Relaxed surfaces of BN2Zr4 (Cmmm)

Miller indices refer to the conventional cell with roughly a = 6.6 Å, b = 9.3 Å, c = 3.3 Å. A slab's termination, or an adsorbate's site, needn't be the most stable one. Unless it was free, the lattice is the bulk crystal's, which may come from another functional.

A (010) slab (3 B, 6 N and 12 Zr atoms), relaxed in r2SCAN with the first 7 atoms held:
21
Lattice="3.3234 0 0 0 6.5984 0 0 0 26.655" pbc="T T F"
Zr 0 3.299 12.149
Zr 0 0 12.215
N 1.662 1.65 12.182
N 1.662 4.949 12.182
B 0 0 14.506
Zr 1.662 1.616 14.506
Zr 1.662 4.982 14.506
N 1.662 1.61 7.485
N 1.662 4.988 7.485
Zr 0 0 7.564
Zr 0 3.299 7.591
B 0 3.299 9.832
Zr 1.662 1.678 9.877
Zr 1.662 4.92 9.877
Zr 0 0 16.795
N 1.662 1.656 16.83
Zr 0 3.299 16.817
N 1.662 4.943 16.83
Zr 1.662 1.688 19.016
Zr 1.662 4.91 19.016
B 0 3.299 19.153

A (201) slab (5 B, 10 N and 20 Zr atoms), relaxed in r2SCAN:
35
Lattice="6.5985 0 0 0.0484 6.5983 0 0 0 24.413" pbc="T T F"
B 3.344 3.319 7.4
Zr 1.708 1.695 7.545
Zr 4.962 4.926 7.484
N 6.616 3.359 7.566
N 3.408 6.591 7.566
Zr 4.957 1.681 7.687
Zr 1.718 4.945 7.687
B 1.673 1.661 9.845
Zr 3.317 3.293 9.832
Zr 0.04 0.039 9.882
Zr 3.297 0.035 9.894
N 4.974 1.664 9.862
Zr 0.059 3.296 9.894
N 1.701 4.962 9.862
B 0 0 12.206
N 3.299 0 12.206
Zr 1.657 1.645 12.166
Zr 4.985 1.626 12.206
N 0.024 3.299 12.206
Zr 1.662 4.973 12.206
Zr 4.99 4.953 12.247
Zr 6.588 3.302 14.519
Zr 3.35 6.563 14.519
Zr 6.607 6.559 14.531
N 4.946 1.636 14.551
Zr 3.329 3.305 14.581
N 1.672 4.934 14.551
B 4.974 4.938 14.568
Zr 4.929 1.654 16.726
Zr 1.69 4.917 16.726
N 3.239 0.007 16.847
N 0.031 3.239 16.847
Zr 1.685 1.672 16.929
Zr 4.939 4.903 16.868
B 3.303 3.279 17.013

A (110) slab (6 B, 12 N and 24 Zr atoms), relaxed in r2SCAN:
42
Lattice="3.3234 0 0 0 11.4009 0 0 0 31.1429" pbc="T T F"
N 1.662 10.441 7.849
Zr 0 9.603 8.741
Zr 1.662 0.889 8.785
Zr 1.662 6.77 8.899
Zr 0 3.707 9.008
B 0 5.72 10.119
B 0 0.016 10.184
N 1.662 2.868 10.199
N 1.662 8.505 10.222
Zr 0 1.861 11.526
Zr 1.662 4.8 11.512
Zr 0 7.565 11.531
Zr 1.662 10.453 11.493
N 1.662 0.921 12.874
N 1.662 6.653 12.895
Zr 0 0.009 14.229
Zr 1.662 2.823 14.242
Zr 0 5.719 14.26
Zr 1.662 8.515 14.267
B 0 1.88 15.555
N 1.662 4.732 15.571
B 0 7.584 15.588
N 1.662 10.432 15.571
Zr 1.662 0.949 16.876
Zr 0 3.745 16.883
Zr 1.662 6.641 16.901
Zr 0 9.454 16.914
N 1.662 2.811 18.248
N 1.662 8.542 18.269
Zr 0 1.899 19.612
Zr 1.662 4.664 19.631
Zr 0 7.603 19.617
Zr 1.662 10.411 19.65
N 1.662 0.959 20.921
N 1.662 6.596 20.944
B 0 3.743 21.024
B 0 9.448 20.959
Zr 0 5.757 22.134
Zr 1.662 2.693 22.244
Zr 1.662 8.574 22.358
Zr 0 11.262 22.402
N 1.662 10.423 23.294

A (130) slab (4 B, 8 N and 16 Zr atoms), relaxed in r2SCAN with the first 11 atoms held:
28
Lattice="3.3234 0 0 0 10.9349 0 0 0 26.9077" pbc="T T F"
Zr 1.662 3.5 11.679
Zr 0 8.951 11.724
N 1.662 7.444 12.395
Zr 1.662 0.453 13.11
Zr 0 5.937 13.066
N 1.662 4.458 13.797
B 0 9.925 13.797
Zr 0 2.979 14.529
Zr 1.662 8.462 14.484
N 1.662 1.471 15.2
Zr 0 10.899 15.871
Zr 1.662 1.514 7.621
B 0 10.913 8.147
Zr 0 3.802 8.964
Zr 1.662 9.509 8.956
N 1.662 2.448 9.615
Zr 0 0.947 10.294
Zr 1.662 6.519 10.395
B 0 4.993 10.929
N 1.662 10.404 10.972
Zr 1.662 5.479 15.828
B 0 4.021 16.58
N 1.662 9.417 16.642
Zr 1.662 2.607 17.386
Zr 0 8.062 17.363
N 1.662 6.67 17.851
Zr 0 5.007 18.653
N 1.662 3.853 19.068
